Relaxed structures from a DFT study of interstitial H near the interface of Si3N4 on the polar faces of Al0.25Ga0.75N

They can include metastable forms and reference structures, such as a clean host or a free molecule. Learned potentials proposed many of the starting structures, and made any amorphous part.

A periodic cell (Al20Ga55H22N146Si50, charge -1), relaxed in r2SCAN:
293
Lattice="11.4786 0 0 -0.4415 11.4701 0 -0.3003 -0.2072 23.7841" pbc="T T T"
H 7.243 10.328 0.011
N 10.194 1.202 0.467
N 0.039 6.633 0.537
N 9.172 4.41 0.677
N 6.984 1.984 0.769
N 3.827 2.717 0.833
N 0.747 3.523 0.834
N 6.086 5.029 0.765
N 2.12 8.902 0.829
N 10.556 9.683 0.808
N 4.3 11.081 0.773
N 1.63 0.419 0.928
N 3.098 5.809 0.927
N 8.297 7.373 0.911
N 5.236 8.044 0.899
N 7.459 10.427 0.993
Ga 8.732 2.501 1.24
Al 0.401 1.68 1.35
Ga 10.134 7.86 1.327
Al 9.241 10.97 1.303
Ga 6.53 0.284 1.424
Ga 3.352 0.895 1.434
Ga 5.684 3.191 1.397
Ga 10.948 4.874 1.398
Ga 7.831 5.575 1.443
Al 4.757 6.273 1.446
Ga 1.789 7.052 1.37
Al 0.833 10.191 1.403
Ga 2.576 4.104 1.453
Ga 6.979 8.636 1.535
Ga 3.895 9.332 1.491
N 8.779 2.521 3.241
N 9.216 10.943 3.216
N 0.35 1.76 3.259
N 5.655 3.327 3.35
N 10.956 4.851 3.304
N 10.093 7.846 3.281
N 0.852 10.081 3.309
N 6.517 0.214 3.364
N 3.482 0.96 3.375
N 2.569 4.066 3.396
N 7.815 5.551 3.361
N 4.815 6.335 3.365
N 1.729 7.118 3.359
N 6.936 8.618 3.438
N 3.888 9.325 3.411
Ga 1.675 0.45 3.918
Ga 10.088 1.248 3.932
Ga 6.989 2.019 3.937
Al 3.033 5.838 3.93
Ga 10.537 9.656 3.923
Ga 3.894 2.76 3.985
Ga 0.797 3.524 3.962
Ga 9.193 4.291 3.951
Al 6.077 5.063 3.974
Ga -0.039 6.615 3.986
Ga 8.319 7.349 3.973
Al 5.205 8.085 4.016
Al 2.127 8.862 3.992
Ga 7.444 10.439 3.965
Ga 4.335 11.148 4.034
N 2.987 5.858 5.848
N 1.682 0.47 5.878
N 10.083 1.238 5.873
N 6.977 1.964 5.899
N 3.886 2.761 5.92
N 0.765 3.556 5.908
N 9.24 4.306 5.894
N 6.092 5.051 5.855
N -0.038 6.567 5.928
N 8.316 7.366 5.901
N 5.177 8.14 5.891
N 2.152 8.861 5.886
N 10.52 9.659 5.865
N 7.405 10.462 5.908
N 4.358 11.135 5.978
Al 6.536 0.218 6.54
Ga 8.753 2.503 6.522
Ga 5.659 3.266 6.54
Ga 2.561 4.063 6.524
Al 10.971 4.813 6.518
Ga 7.861 5.564 6.501
Ga 4.763 6.331 6.529
Al 1.709 7.111 6.502
Ga 10.097 7.876 6.52
Ga 6.963 8.654 6.515
Al 3.875 9.374 6.536
Ga 0.817 10.153 6.547
Ga 9.194 10.928 6.535
Ga 3.444 0.973 6.561
Ga 0.368 1.748 6.55
N 6.524 0.223 8.435
N 10.975 4.806 8.405
N 7.811 5.556 8.43
N 1.711 7.121 8.388
N 10.081 7.901 8.443
N 3.896 9.341 8.421
N 3.416 1.017 8.508
N 0.399 1.721 8.501
N 8.749 2.505 8.457
N 5.622 3.293 8.491
N 2.606 4.027 8.475
N 4.816 6.33 8.482
N 6.928 8.637 8.452
N 0.82 10.208 8.498
N 9.187 10.934 8.466
Ga 9.189 4.315 9.035
Ga -0.055 6.616 9.029
Ga 8.297 7.365 9.019
Al 5.2 8.11 9.047
Al 1.701 0.474 9.146
Ga 10.084 1.232 9.133
Ga 6.972 2.001 9.104
Al 3.886 2.77 9.106
Ga 0.831 3.535 9.118
Al 6.094 5.041 9.059
Ga 3.004 5.838 9.104
Ga 7.423 10.423 9.114
Ga 4.295 11.146 9.079
Ga 2.116 8.894 9.161
Ga 10.521 9.693 9.161
N 6.115 5.008 10.949
N 8.314 7.372 10.926
N 5.181 8.11 10.932
N 1.679 0.523 11.022
N 3.894 2.789 11
N 9.185 4.313 10.956
N 2.95 5.877 11.05
N -0.03 6.652 10.951
N 4.25 11.067 11.011
N 10.082 1.3 11.069
N 7.033 1.988 11.071
N 0.817 3.539 11.09
N 2.11 8.876 11.124
N 10.469 9.717 11.091
N 7.427 10.425 11.062
Ga 10.961 4.877 11.521
Ga 6.459 0.168 11.614
Al 0.366 1.746 11.645
Al 8.792 2.568 11.593
Ga 5.66 3.23 11.632
Ga 7.85 5.617 11.589
Ga 4.773 6.29 11.565
Ga 10.08 7.912 11.576
Ga 6.97 8.617 11.565
Al 3.876 9.294 11.636
Ga 3.44 0.978 11.699
Al 1.648 7.125 11.687
Ga 2.591 4.08 11.779
Ga 9.163 11.027 11.878
Ga 0.746 10.274 11.958
H -0.213 11.062 13.064
H 0.343 1.834 13.219
H 3.605 1.12 13.271
N 6.044 -0.003 13.441
N 8.948 2.944 13.396
N 10.799 5.197 13.459
N 8.094 5.774 13.506
N 5.031 6.085 13.461
N 10.017 7.828 13.492
N 6.998 8.274 13.456
N 1.415 7.132 13.576
N 4.105 8.637 13.584
N 8.971 0.025 13.743
N 5.572 3.129 13.74
N 2.948 4.276 13.667
H 6.547 3.382 13.945
H -0.004 4.535 13.864
Si 9.151 4.553 13.943
N 1.776 9.785 13.911
Si 8.419 7.419 13.997
H 4.287 9.579 13.97
Si -0.197 6.836 14.114
Si 5.521 7.591 14.051
Si 4.558 4.64 14.213
H 0.444 2.703 14.271
Si 2.446 8.287 14.361
Si 6.984 11.178 14.437
Si 5.647 1.336 14.473
Si 8.859 1.639 14.503
N 0.556 3.39 15.047
H 9.885 10.461 14.96
Si 2.174 3.902 15.132
Si 0.969 10.587 15.06
N 7.272 1.377 15.163
N 1.53 0.78 15.395
N 10.709 10.621 15.548
N 9.2 4.324 15.616
N 3.364 2.738 15.724
N 8.492 7.881 15.712
N 4.668 0.474 15.795
N 10.1 1.817 15.76
N 5.718 7.632 15.772
N 6.595 10.177 15.774
N -0.376 6.786 15.877
Si 10.603 3.447 16.03
N 4.712 4.832 15.95
Si -0.066 0.849 16.142
Si 3.041 1.173 16.15
N 2.835 7.985 16.063
H 9.068 5.13 16.209
N 1.959 5.247 16.275
Si 7.049 8.599 16.285
Si 4.545 3.342 16.843
Si 9.814 7.573 16.752
Si 4.409 7.911 16.777
N 1.294 10.02 16.753
Si 5.285 10.861 16.761
H 6.432 2.066 16.919
Si 0.502 5.74 17.011
Si 3.459 5.397 17.064
Si -0.321 10.186 17.207
Si 2.526 9.149 17.441
N 4.261 9.572 17.386
N 11.064 4.201 17.478
N 5.714 2.373 17.588
H 6.814 6.037 17.695
N 2.597 1.353 17.797
N 10.304 8.914 17.802
N -0.137 0.311 17.854
N 6.867 0.119 18.034
N 9.399 6.434 17.952
N 4.1 6.682 17.981
N 7.094 8.766 18.009
N 3.508 4.004 18.069
H 2.085 0.6 18.227
H 8.787 2.122 18.422
N 0.607 6.739 18.453
Si 7.928 5.985 18.652
Si 7.377 10.358 18.734
Si 2.675 2.737 18.795
Si 10.061 3.881 18.91
Si 5.933 1.274 19.003
N 9.64 2.196 18.974
N 8.356 4.424 19.205
Si 10.57 6.504 19.233
N 2.116 8.842 19.189
Si 10.363 0.682 19.277
N 8.985 10.668 19.363
Si 10.108 9.29 19.508
Si 6.507 8.126 19.572
Si 4.287 6.272 19.691
N 4.984 -0.06 19.811
N 1.294 3.027 19.821
Si 1.611 7.263 19.796
N 10.927 4.971 19.942
N 3.798 2.308 19.998
N 5.434 4.898 20.037
N 2.57 5.857 20.139
N 7.501 6.86 20.105
N 4.903 7.925 20.141
N 6.399 2.471 20.238
N 9.905 7.765 20.181
N 6.646 9.755 20.175
Si 7.111 4.039 20.3
N 2.144 0.314 20.366
N -0.022 9.888 20.447
Si 1.727 10.057 20.433
Si 1.125 4.652 20.472
Si 4.896 3.365 20.618
Si 3.778 0.743 20.652
Si 4.788 9.738 20.658
Si 1.131 1.597 20.906
N 10.989 0.937 20.993
H -0.379 10.705 20.959
Si 8.695 7.37 21.326
N 0.71 7.368 21.422
H 0.168 8.231 21.379
N 3.143 9.876 21.532
Si 7.264 10.095 21.773
N 8.369 0.284 22.009
N 7.348 4.319 22.039
N 0.775 4.829 22.186
N 9.546 6.028 22.218
N 8.212 8.748 22.175
H 7.564 0.829 22.344
N 4.071 0.941 22.332
N 4.508 3.646 22.273
N 5.535 10.152 22.263
Si 9.806 1.258 22.373
N 1.666 2.296 22.394
N 10.107 3.037 22.374
H 5.473 6.142 22.394
Si -0.161 6.242 22.504
Si 8.956 4.405 22.69
Si 5.764 4.751 22.797
Si 4.051 10.828 22.811
Si 3.421 2.413 22.898
Si 0.369 3.35 22.897
H 1.897 8.673 23.591
H 10.2 9.45 23.568
H 7.939 7.323 23.684
H 4.963 7.894 23.662

A periodic cell (Al20Ga55H22N146Si50, charge +1), relaxed in r2SCAN:
293
Lattice="11.4786 0 0 -0.4415 11.4701 0 -0.3003 -0.2072 23.7841" pbc="T T T"
H 7.275 10.324 0.018
N 10.198 1.201 0.473
N 0.043 6.634 0.538
N 9.175 4.409 0.679
N 6.991 1.983 0.776
N 3.834 2.718 0.835
N 0.75 3.524 0.839
N 6.091 5.029 0.765
N 2.127 8.901 0.836
N 10.564 9.684 0.817
N 4.306 11.082 0.778
N 1.638 0.42 0.938
N 3.103 5.808 0.936
N 8.306 7.374 0.917
N 5.245 8.045 0.905
N 7.47 10.426 1.003
Ga 8.739 2.502 1.245
Ga 10.142 7.862 1.33
Al 9.251 10.969 1.313
Ga 6.539 0.282 1.424
Ga 3.359 0.897 1.438
Al 0.407 1.681 1.355
Ga 5.691 3.191 1.398
Ga 10.952 4.875 1.4
Ga 7.836 5.576 1.444
Al 4.764 6.273 1.446
Ga 1.795 7.052 1.372
Al 0.842 10.191 1.409
Ga 2.582 4.102 1.456
Ga 6.988 8.635 1.54
Ga 3.903 9.332 1.494
N 8.792 2.52 3.25
N 9.23 10.943 3.23
N 0.36 1.759 3.269
N 10.967 4.851 3.31
N 10.106 7.847 3.289
N 0.864 10.082 3.32
N 6.53 0.212 3.369
N 3.493 0.96 3.382
N 5.664 3.326 3.354
N 2.578 4.062 3.402
N 7.827 5.552 3.365
N 4.826 6.333 3.368
N 1.739 7.117 3.368
N 6.95 8.618 3.447
N 3.899 9.325 3.418
Ga 1.686 0.45 3.916
Ga 10.1 1.247 3.938
Ga 6.999 2.019 3.928
Ga 9.204 4.292 3.948
Al 3.045 5.834 3.922
Ga 10.551 9.654 3.925
Ga 3.905 2.76 3.984
Ga 0.807 3.523 3.962
Al 6.09 5.062 3.97
Ga -0.029 6.614 3.987
Ga 8.335 7.348 3.971
Al 5.219 8.082 4.009
Al 2.14 8.861 3.992
Ga 7.458 10.439 3.964
Ga 4.346 11.148 4.029
N 3.002 5.85 5.848
N 1.698 0.467 5.89
N 10.101 1.236 5.892
N 6.991 1.966 5.899
N 3.899 2.758 5.928
N 0.778 3.551 5.918
N 9.256 4.308 5.899
N 6.111 5.05 5.856
N -0.026 6.565 5.939
N 8.341 7.366 5.908
N 5.195 8.135 5.889
N 2.168 8.859 5.895
N 10.541 9.658 5.879
N 7.426 10.462 5.918
N 4.372 11.136 5.982
Al 6.55 0.222 6.521
Ga 0.39 1.746 6.55
Ga 8.764 2.509 6.505
Ga 5.673 3.267 6.529
Ga 2.573 4.058 6.518
Al 10.986 4.809 6.518
Ga 7.878 5.565 6.492
Ga 4.778 6.326 6.512
Al 1.725 7.102 6.487
Ga 10.118 7.879 6.523
Ga 6.981 8.648 6.494
Al 3.897 9.372 6.517
Ga 0.837 10.153 6.542
Ga 9.215 10.924 6.532
Ga 3.457 0.972 6.556
N 6.538 0.226 8.428
N 10.997 4.8 8.418
N 7.833 5.564 8.431
N 1.731 7.104 8.38
N 6.95 8.63 8.441
N 3.928 9.337 8.41
N 3.428 1.012 8.524
N 0.426 1.71 8.526
N 8.76 2.515 8.45
N 5.636 3.294 8.491
N 2.615 4.015 8.483
N 4.832 6.323 8.474
N 10.113 7.918 8.469
N 0.855 10.202 8.522
N 9.216 10.926 8.489
Ga 9.203 4.324 9.023
Al 6.114 5.043 9.044
Ga -0.033 6.611 9.021
Ga 8.322 7.369 9.008
Al 5.228 8.097 9.021
Ga 10.094 1.253 9.088
Ga 6.984 2.007 9.084
Al 3.904 2.768 9.094
Ga 0.846 3.527 9.125
Ga 3.027 5.822 9.082
Ga 2.162 8.864 9.103
Ga 7.426 10.414 9.057
Ga 4.313 11.143 9.051
Al 1.726 0.466 9.16
Ga 10.566 9.699 9.165
N 6.138 5.015 10.942
N 8.355 7.395 10.923
N 5.219 8.096 10.912
N 10.076 1.318 11.037
N 3.908 2.776 11.001
N 9.198 4.328 10.951
N 2.971 5.849 11.034
N -0.011 6.654 10.95
N 7.426 10.418 11.022
N 4.264 11.058 10.998
N 1.703 0.47 11.104
N 7.043 1.987 11.063
N 0.819 3.505 11.133
N 2.187 8.814 11.079
N 10.566 9.769 11.197
Ga 10.97 4.878 11.52
Ga 4.789 6.281 11.548
Ga 6.468 0.174 11.576
Al 0.355 1.719 11.649
Al 8.787 2.594 11.57
Ga 5.678 3.245 11.624
Ga 7.868 5.636 11.578
Ga 10.109 7.915 11.593
Ga 6.99 8.606 11.552
Al 3.939 9.275 11.6
Ga 3.499 0.985 11.686
Al 1.678 7.076 11.669
Ga 9.126 11.043 11.665
Ga 2.603 4.068 11.774
Ga 0.952 10.128 11.834
H 0.221 1.494 13.227
H 3.84 1.169 13.305
N 6.063 -0.024 13.403
N 8.934 2.973 13.379
N 6.993 8.303 13.446
N 10.796 5.217 13.458
N 8.093 5.806 13.502
N 5.009 6.114 13.45
N 1.408 7.15 13.548
N 10.018 7.862 13.504
N 4.075 8.688 13.556
N 5.552 3.154 13.707
N 2.936 4.279 13.653
N 8.964 0.063 13.751
N 1.604 9.819 13.819
H -0.014 4.547 13.869
Si 9.149 4.587 13.934
H 4.276 9.627 13.943
H 6.521 3.384 13.954
Si 8.412 7.446 13.998
Si 5.509 7.618 14.035
Si -0.2 6.85 14.116
Si 4.542 4.66 14.197
H 9.315 11.075 14.184
H 0.421 2.635 14.282
Si 2.417 8.321 14.312
Si 5.507 1.324 14.388
Si 6.917 11.203 14.474
Si 8.775 1.759 14.555
N 0.533 3.36 15.005
N 7.196 1.4 15.109
Si 2.155 3.893 15.111
Si 0.982 10.572 15.128
H 9.977 9.943 15.269
N 1.465 0.765 15.418
N 9.188 4.311 15.6
N 10.716 10.569 15.579
N 3.334 2.716 15.698
N 8.507 7.937 15.707
N 4.614 0.432 15.765
N 10.054 1.809 15.765
N 5.722 7.645 15.751
N 6.59 10.192 15.785
N 4.686 4.821 15.932
N -0.38 6.799 15.872
Si 10.599 3.445 16.024
N 2.829 8.035 16.007
Si -0.138 0.819 16.172
Si 3 1.164 16.166
H 9.023 5.089 16.225
N 1.935 5.245 16.24
Si 7.045 8.608 16.297
Si 4.4 7.905 16.743
Si 4.516 3.331 16.826
Si 9.817 7.582 16.764
N 1.351 10.035 16.778
Si 5.263 10.865 16.779
H 6.396 2.052 16.905
Si 3.431 5.388 17.046
Si 0.493 5.742 17.009
Si -0.249 10.195 17.293
N 4.277 9.551 17.395
N 11.059 4.199 17.464
Si 2.559 9.133 17.477
N 5.672 2.35 17.566
H 6.811 6.045 17.686
N 2.581 1.353 17.803
N 10.328 8.924 17.808
N -0.141 0.32 17.872
N 9.394 6.438 17.944
N 4.055 6.692 17.948
N 6.848 0.124 18.029
N 3.478 3.999 18.043
N 7.096 8.771 18.009
H 2.126 0.591 18.278
N 0.602 6.74 18.443
H 8.723 2.131 18.528
Si 7.921 5.989 18.651
Si 7.361 10.364 18.741
Si 2.663 2.739 18.801
Si 10.054 3.88 18.91
Si 5.903 1.279 19.005
N 9.637 2.197 18.969
N 8.351 4.424 19.192
Si 10.566 6.504 19.233
N 2.109 8.84 19.195
Si 10.346 0.686 19.309
N 8.973 10.671 19.361
Si 10.09 9.289 19.521
Si 6.5 8.125 19.575
Si 4.275 6.271 19.677
N 4.968 -0.067 19.804
N 1.287 3.023 19.825
Si 1.603 7.257 19.802
N 10.925 4.969 19.931
N 3.806 2.302 19.979
N 5.423 4.899 20.01
N 2.564 5.852 20.128
N 7.494 6.859 20.101
N 4.89 7.921 20.12
N 6.395 2.475 20.222
N 9.894 7.762 20.177
N 6.635 9.754 20.175
Si 7.108 4.042 20.295
N 2.139 0.314 20.366
N -0.03 9.894 20.434
Si 1.724 10.057 20.447
Si 1.12 4.648 20.476
Si 4.891 3.37 20.612
Si 3.773 0.742 20.656
Si 4.779 9.735 20.662
Si 1.126 1.595 20.916
N 10.985 0.93 21.002
H -0.384 10.71 20.954
Si 8.688 7.365 21.331
N 0.702 7.365 21.412
H 0.157 8.226 21.372
N 3.136 9.873 21.536
Si 7.257 10.095 21.777
N 8.364 0.285 22.012
N 7.347 4.319 22.031
N 0.77 4.828 22.185
N 9.545 6.026 22.216
N 8.208 8.749 22.169
H 7.559 0.83 22.345
N 4.071 0.942 22.331
N 4.507 3.648 22.266
N 5.527 10.148 22.261
Si 9.8 1.256 22.391
N 1.667 2.296 22.397
N 10.107 3.033 22.376
H 5.474 6.14 22.387
Si -0.164 6.241 22.51
Si 8.955 4.401 22.691
Si 5.764 4.751 22.799
Si 4.05 10.83 22.818
Si 3.424 2.414 22.901
Si 0.369 3.349 22.902
H 1.905 8.674 23.599
H 10.212 9.455 23.577
H 7.947 7.322 23.69
H 4.973 7.896 23.669

A periodic cell (Al20Ga55H22N146Si50, charge +1), relaxed in r2SCAN:
293
Lattice="11.4786 0 0 -0.4415 11.4701 0 -0.3003 -0.2072 23.7841" pbc="T T T"
H 7.274 10.316 0.02
N 10.197 1.198 0.473
N 0.042 6.63 0.541
N 9.175 4.406 0.681
N 6.99 1.98 0.781
N 3.832 2.714 0.835
N 0.749 3.52 0.839
N 6.09 5.026 0.768
N 2.126 8.897 0.839
N 10.563 9.68 0.819
N 4.304 11.079 0.777
N 1.636 0.416 0.944
N 3.102 5.805 0.945
N 8.305 7.37 0.919
N 5.245 8.042 0.909
N 7.469 10.421 1.005
Ga 8.741 2.497 1.24
Ga 10.14 7.857 1.33
Al 9.25 10.967 1.31
Ga 6.537 0.277 1.421
Ga 3.36 0.893 1.436
Al 0.405 1.677 1.353
Ga 5.689 3.188 1.396
Ga 10.952 4.871 1.4
Ga 7.836 5.571 1.444
Al 4.764 6.269 1.448
Ga 1.793 7.049 1.372
Al 0.84 10.187 1.409
Ga 2.579 4.097 1.455
Ga 6.988 8.631 1.541
Ga 3.903 9.329 1.493
N 9.229 10.937 3.231
N 0.359 1.754 3.27
N 8.791 2.515 3.251
N 10.966 4.846 3.312
N 10.104 7.842 3.292
N 0.862 10.075 3.322
N 6.529 0.206 3.37
N 3.492 0.954 3.383
N 5.663 3.321 3.356
N 2.577 4.056 3.404
N 7.827 5.547 3.369
N 4.826 6.329 3.371
N 1.737 7.112 3.372
N 3.898 9.32 3.42
N 6.95 8.613 3.451
Ga 1.685 0.445 3.913
Ga 10.098 1.242 3.937
Ga 6.999 2.013 3.925
Ga 9.203 4.286 3.947
Al 3.044 5.829 3.919
Ga 10.548 9.649 3.925
Ga 3.904 2.754 3.983
Ga 0.806 3.517 3.961
Al 6.089 5.056 3.97
Ga -0.031 6.609 3.988
Ga 8.334 7.342 3.973
Al 5.218 8.078 4.01
Al 2.139 8.856 3.992
Ga 7.457 10.434 3.964
Ga 4.346 11.143 4.029
N 3.001 5.844 5.849
N 1.696 0.46 5.891
N 10.099 1.228 5.894
N 6.99 1.958 5.9
N 3.898 2.751 5.928
N 0.777 3.544 5.92
N 9.255 4.3 5.902
N 6.109 5.043 5.859
N -0.029 6.559 5.945
N 8.339 7.36 5.915
N 5.194 8.13 5.893
N 2.166 8.853 5.898
N 10.538 9.652 5.883
N 7.425 10.456 5.92
N 4.371 11.129 5.984
Al 6.549 0.214 6.524
Ga 0.388 1.738 6.549
Ga 8.763 2.499 6.505
Ga 5.672 3.258 6.527
Ga 2.573 4.051 6.515
Al 10.986 4.801 6.516
Ga 7.876 5.557 6.49
Ga 4.777 6.32 6.511
Al 1.725 7.095 6.486
Ga 10.116 7.874 6.527
Ga 6.978 8.644 6.497
Al 3.896 9.367 6.518
Ga 0.835 10.146 6.541
Ga 9.213 10.917 6.534
Ga 3.456 0.964 6.555
N 6.539 0.217 8.432
N 10.997 4.79 8.419
N 7.83 5.555 8.434
N 1.731 7.096 8.382
N 6.948 8.626 8.449
N 3.925 9.33 8.413
N 3.426 1.002 8.523
N 0.422 1.7 8.527
N 8.76 2.504 8.453
N 5.635 3.284 8.491
N 2.616 4.007 8.481
N 4.831 6.316 8.476
N 10.111 7.912 8.483
N 0.85 10.193 8.525
N 9.214 10.917 8.495
Ga 9.203 4.311 9.016
Al 6.108 5.032 9.042
Ga -0.029 6.599 9.011
Ga 8.313 7.36 8.999
Al 5.224 8.09 9.021
Ga 10.092 1.241 9.098
Ga 6.983 1.998 9.085
Al 3.903 2.757 9.095
Ga 0.85 3.514 9.121
Ga 3.028 5.812 9.082
Ga 2.159 8.858 9.103
Ga 7.428 10.411 9.074
Ga 4.312 11.137 9.056
Al 1.724 0.457 9.16
Ga 10.564 9.702 9.171
N 9.2 4.316 10.948
N 6.134 5.003 10.943
N 8.349 7.383 10.926
N 5.215 8.087 10.915
N 10.073 1.302 11.048
N 3.906 2.766 10.999
N 2.97 5.841 11.035
N -0.011 6.641 10.953
N 7.43 10.412 11.043
N 4.264 11.051 11.001
N 1.693 0.458 11.092
N 7.043 1.981 11.062
N 0.824 3.495 11.131
N 2.183 8.806 11.079
N 10.558 9.755 11.231
Ga 10.975 4.855 11.504
Ga 10.108 7.898 11.512
Ga 6.463 0.171 11.587
Al 8.787 2.58 11.569
Ga 5.672 3.228 11.626
Ga 7.864 5.614 11.556
Ga 4.787 6.273 11.552
Ga 6.98 8.602 11.55
Al 3.934 9.272 11.596
Ga 3.484 0.974 11.704
Al 0.356 1.707 11.651
Al 1.685 7.071 11.665
Ga 9.121 11.045 11.737
Ga 2.611 4.056 11.779
Ga 0.962 10.129 11.852
H 0.225 1.503 13.227
H 3.739 1.132 13.289
N 6.085 0.005 13.419
N 8.944 2.955 13.379
N 10.798 5.216 13.445
N 6.971 8.286 13.447
N 8.125 5.793 13.478
N 5.015 6.113 13.454
N 10.014 7.844 13.515
N 1.415 7.145 13.551
N 4.058 8.703 13.555
N 5.569 3.146 13.72
N 2.949 4.284 13.654
N 9.011 0.007 13.797
N 1.554 9.814 13.815
H 6.541 3.385 13.945
H -0.015 4.533 13.868
Si 9.159 4.561 13.936
H 10.217 8.791 13.851
H 4.269 9.64 13.942
Si 8.324 7.395 14.035
Si 5.473 7.625 14.046
Si 4.553 4.658 14.21
Si -0.136 6.768 14.155
H 0.44 2.649 14.283
Si 2.399 8.351 14.325
Si 5.58 1.343 14.439
H 9.314 11.008 14.361
Si 6.946 11.198 14.486
Si 8.826 1.732 14.562
N 0.542 3.4 14.98
N 7.247 1.397 15.135
Si 2.172 3.896 15.115
Si 0.91 10.605 15.115
N 1.515 0.806 15.375
N 10.673 10.619 15.517
N 9.207 4.321 15.6
N 3.365 2.736 15.702
N 8.475 7.879 15.706
N 4.647 0.459 15.768
N 10.092 1.83 15.756
N 5.694 7.659 15.755
N 6.586 10.185 15.787
N 4.705 4.835 15.941
N -0.381 6.785 15.874
Si 10.619 3.448 16.027
N 2.811 8.044 16.006
Si -0.114 0.793 16.13
Si 3.015 1.178 16.147
H 9.042 5.101 16.222
N 1.944 5.253 16.241
Si 7.03 8.604 16.305
Si 4.534 3.344 16.838
Si 9.804 7.578 16.768
Si 4.374 7.925 16.755
N 1.289 10.019 16.751
Si 5.263 10.869 16.785
H 6.423 2.07 16.929
Si 0.504 5.733 17.027
Si 3.44 5.394 17.053
Si -0.362 10.187 17.155
N 4.245 9.573 17.387
N 11.074 4.199 17.468
Si 2.512 9.162 17.464
N 5.69 2.364 17.58
H 6.811 6.038 17.688
N -0.158 0.304 17.848
N 2.581 1.354 17.789
N 10.299 8.909 17.794
N 9.395 6.421 17.94
N 6.849 0.122 18.033
N 3.484 4.003 18.049
N 4.052 6.699 17.952
N 7.086 8.767 18.01
H 2.039 0.612 18.205
N 0.603 6.741 18.445
H 8.736 2.131 18.513
Si 7.921 5.982 18.654
Si 7.367 10.362 18.742
Si 2.667 2.732 18.796
Si 10.058 3.876 18.915
Si 5.907 1.278 19.015
N 9.642 2.197 18.97
N 8.353 4.42 19.198
Si 10.565 6.503 19.233
N 2.103 8.845 19.191
Si 10.358 0.678 19.279
N 8.976 10.665 19.359
Si 10.105 9.291 19.504
Si 6.499 8.122 19.579
Si 4.274 6.273 19.68
N 4.973 -0.068 19.809
N 1.295 3.025 19.825
Si 1.604 7.264 19.803
N 10.928 4.969 19.933
N 3.815 2.298 19.972
N 5.423 4.899 20.015
N 2.563 5.856 20.129
N 7.496 6.857 20.101
N 4.89 7.921 20.125
N 6.399 2.473 20.234
N 9.895 7.764 20.17
N 6.637 9.752 20.176
Si 7.11 4.039 20.301
N 2.137 0.317 20.362
Si 1.715 10.062 20.44
Si 1.125 4.649 20.477
N -0.031 9.886 20.451
Si 4.892 3.369 20.614
Si 3.771 0.739 20.652
Si 4.777 9.735 20.662
Si 1.123 1.593 20.912
N 10.984 0.932 20.994
H -0.392 10.7 20.967
Si 8.693 7.368 21.328
N 0.702 7.365 21.415
H 0.161 8.23 21.375
N 3.134 9.875 21.532
Si 7.258 10.092 21.776
N 8.364 0.281 22.012
N 7.346 4.32 22.036
N 0.773 4.827 22.186
N 9.547 6.026 22.216
N 8.206 8.745 22.175
H 7.559 0.827 22.345
N 4.069 0.941 22.33
N 4.504 3.647 22.268
N 5.527 10.146 22.262
Si 9.803 1.254 22.377
N 1.664 2.293 22.396
N 10.106 3.033 22.376
H 5.469 6.14 22.392
Si -0.163 6.24 22.507
Si 8.956 4.402 22.691
Si 5.762 4.75 22.799
Si 4.047 10.828 22.814
Si 3.42 2.412 22.9
Si 0.367 3.347 22.9
H 1.902 8.671 23.601
H 10.211 9.449 23.578
H 7.946 7.32 23.692
H 4.975 7.894 23.672
